Relaxed structures from a DFT study of these cases:
- the reaction Zn* + CH3CN(g) → Zn(CH3CN)* at a top Zn atom (originally bonded to 4 Cl) on δ-ZnCl2(100)
- the reaction Zn(CH3CN)* + 2 Cl* → Zn vacancy + ZnCl2(CH3CN)(g) at a top Zn atom (originally bonded to 4 Cl) on δ-ZnCl2(100)
- the reaction Zn* + 2 Cl* → Zn vacancy + ZnCl2(g) at a top Zn atom (originally bonded to 4 Cl) on δ-ZnCl2(100)
- the reaction Zn* + 2 Cl* + CH3CN(g) → Zn vacancy + ZnCl2(CH3CN)(g) at a top Zn atom (originally bonded to 4 Cl) on δ-ZnCl2(100)
- the vacancy left by removing a top Zn atom (originally bonded to 4 Cl) and 2 Cl on δ-ZnCl2(100)
- the etch reaction ZnCl2(s) + CH3CN(g) → ZnCl2(CH3CN)(g) of bulk ZnCl2 (Pna21)
- a top Zn atom (originally bonded to 4 Cl) carrying 1 CH3CN on δ-ZnCl2(100)

They can include metastable forms and reference structures, such as a clean host or a free molecule. Learned potentials proposed many of the starting structures, and made any amorphous part.

A slab (2 C, 48 Cl, 3 H, 1 N and 24 Zn atoms), relaxed in r2SCAN+rVV10 with the first 25 atoms held:
78
Lattice="14.2558 0 0 6.3256 12.7756 0 0 0 30" pbc="T T F"
Cl 6.195 4.799 6
Cl 2.006 2.344 6.452
Cl 12.91 4.214 7.251
Cl 17.442 6.959 7.283
Cl 15.6 10.086 7.442
Zn 5.166 5.854 7.519
Cl 10.482 6.869 7.508
Cl 8.412 10.094 7.647
Cl 7.174 0.684 7.755
Zn 14.795 3.113 7.762
Cl 14.066 0.387 8.644
Zn 17.054 8.763 8.643
Zn 15.07 12.024 8.582
Zn 12.102 5.801 8.713
Zn 9.831 8.683 8.748
Cl 10.554 0.621 8.873
Cl 4.771 3.65 9.021
Cl 8.427 3.988 9.052
Cl 6.236 7.026 9.148
Cl 18.858 10.069 9.106
Zn 7.963 11.846 9.054
Zn 6.776 2.445 9.185
Cl 13.71 7.322 9.242
Cl 11.514 10.148 9.256
Cl 3.399 0.429 9.473
Zn 18.571 12.203 9.758
Cl 15.347 3.51 9.915
Zn 3.109 2.535 10.238
Zn 7.9 5.886 10.194
Zn 13.248 9.261 10.391
Cl 11.496 4.551 10.525
Cl 16.624 7.679 10.628
Cl 14.704 11.05 10.587
Cl 9.348 7.569 10.697
Cl 7.583 10.661 10.963
Cl 6.278 1.28 11.068
Cl 18.681 12.612 12
Cl 7.076 5.097 12.184
Cl 9.398 2.234 12.328
Cl 5.511 8.418 12.288
Cl 3.577 3.05 12.418
Cl 14.563 5.617 12.354
Zn 12.391 5.048 12.551
Zn 17.537 8.175 12.632
Cl 13.428 8.925 12.629
Cl 10.857 11.653 12.76
Zn 8.653 11.337 12.859
Zn 7.328 1.578 13.039
Cl 1.119 0.426 13.382
Cl 16.504 9.991 13.509
Cl 11.003 6.5 13.619
Cl 12.64 3.152 13.801
Zn 18.108 11.516 13.923
Cl 13.884 12.313 13.969
Zn 2.641 1.919 14.159
Zn 10.568 2.395 14.243
Cl 3.239 6.522 14.203
Cl 8.572 9.474 14.198
Zn 6.477 8.659 14.304
Zn 7.58 4.829 14.389
Zn 15.441 5.561 14.439
Zn 12.477 8.018 14.465
Cl 6.359 2.884 14.648
Zn 11.821 11.882 14.983
Cl 10.894 0.4 15.301
Cl 5.34 10.425 15.282
Cl 15.848 3.55 15.422
Cl 9.471 4.032 15.463
Cl 6.771 6.675 15.47
Cl 3.848 0.689 15.634
Cl 14.028 6.846 15.707
Cl 11.689 9.675 15.769
N 12.782 12.494 16.805
C 7.231 0.384 17.331
H 8.266 2.176 17.402
H 9.194 0.748 17.905
C 8.217 1.231 17.95
H 7.951 1.427 18.988

A slab (2 C, 48 Cl, 3 H, 1 N and 24 Zn atoms), relaxed in r2SCAN+rVV10 with the first 25 atoms held:
78
Lattice="14.2558 0 0 6.3256 12.7756 0 0 0 30" pbc="T T F"
Cl 6.195 4.799 6
Cl 2.006 2.344 6.452
Cl 12.91 4.214 7.251
Cl 17.442 6.959 7.283
Cl 15.6 10.086 7.442
Zn 5.166 5.854 7.519
Cl 10.482 6.869 7.508
Cl 8.412 10.094 7.647
Cl 7.174 0.684 7.755
Zn 14.795 3.113 7.762
Cl 14.066 0.387 8.644
Zn 17.054 8.763 8.643
Zn 15.07 12.024 8.582
Zn 12.102 5.801 8.713
Zn 9.831 8.683 8.748
Cl 10.554 0.621 8.873
Cl 4.771 3.65 9.021
Cl 8.427 3.988 9.052
Cl 6.236 7.026 9.148
Cl 18.858 10.069 9.106
Zn 7.963 11.846 9.054
Zn 6.776 2.445 9.185
Cl 13.71 7.322 9.242
Cl 11.514 10.148 9.256
Cl 3.399 0.429 9.473
Zn 18.572 12.206 9.764
Cl 15.347 3.529 9.907
Zn 3.101 2.537 10.225
Zn 7.934 5.908 10.165
Zn 13.258 9.26 10.388
Cl 11.475 4.559 10.526
Cl 16.567 7.717 10.629
Cl 14.691 11.071 10.593
Cl 9.375 7.595 10.687
Cl 7.455 10.698 10.947
Cl 6.296 1.311 11.129
Cl 18.773 12.594 12.005
Cl 7.242 5.23 12.225
Cl 5.439 8.373 12.216
Cl 3.493 3.004 12.427
Cl 14.558 5.638 12.355
Cl 9.341 1.997 12.464
Zn 12.393 5.02 12.55
Zn 17.475 8.186 12.642
Cl 13.398 8.998 12.637
Cl 10.732 11.645 12.734
Zn 8.54 11.216 12.854
Zn 7.218 1.507 13.216
Cl 16.506 10.019 13.55
Cl 11.074 6.514 13.643
Cl 12.649 3.086 13.72
Cl 1.171 0.25 13.766
Cl 8.613 9.15 13.85
Zn 18.15 11.514 13.922
Zn 2.677 1.903 14.247
Cl 3.251 6.502 14.18
Zn 6.476 8.499 14.192
Zn 10.596 2.328 14.297
Zn 7.757 4.869 14.42
Zn 15.471 5.508 14.422
Zn 12.612 7.967 14.49
Cl 13.524 12.422 14.488
Cl 6.368 3.1 14.612
Zn 11.272 11.707 14.98
Cl 5.453 10.337 15.188
Cl 11.027 0.349 15.359
Cl 15.792 3.515 15.441
Cl 9.603 4.035 15.486
Cl 6.822 6.676 15.53
Cl 4.189 1.092 15.7
Cl 14.104 6.763 15.746
Cl 12.09 9.643 15.892
N 9.54 11.127 16.075
C 8.759 10.807 16.852
H 7.437 9.371 17.559
C 7.783 10.373 17.817
H 6.932 11.053 17.816
H 8.236 10.353 18.809

A molecule (2 C, 2 Cl, 3 H, 1 N and 1 Zn atoms), relaxed in r2SCAN+rVV10:
9
pbc="F F F"
Zn -2.064 -0.273 1.636
Cl -1.929 -2.238 2.397
Cl -3.138 1.544 1.635
N -0.456 -0.032 0.346
C 0.442 0.073 -0.36
C 1.57 0.205 -1.245
H 2.028 -0.77 -1.405
H 2.305 0.879 -0.804
H 1.241 0.612 -2.201
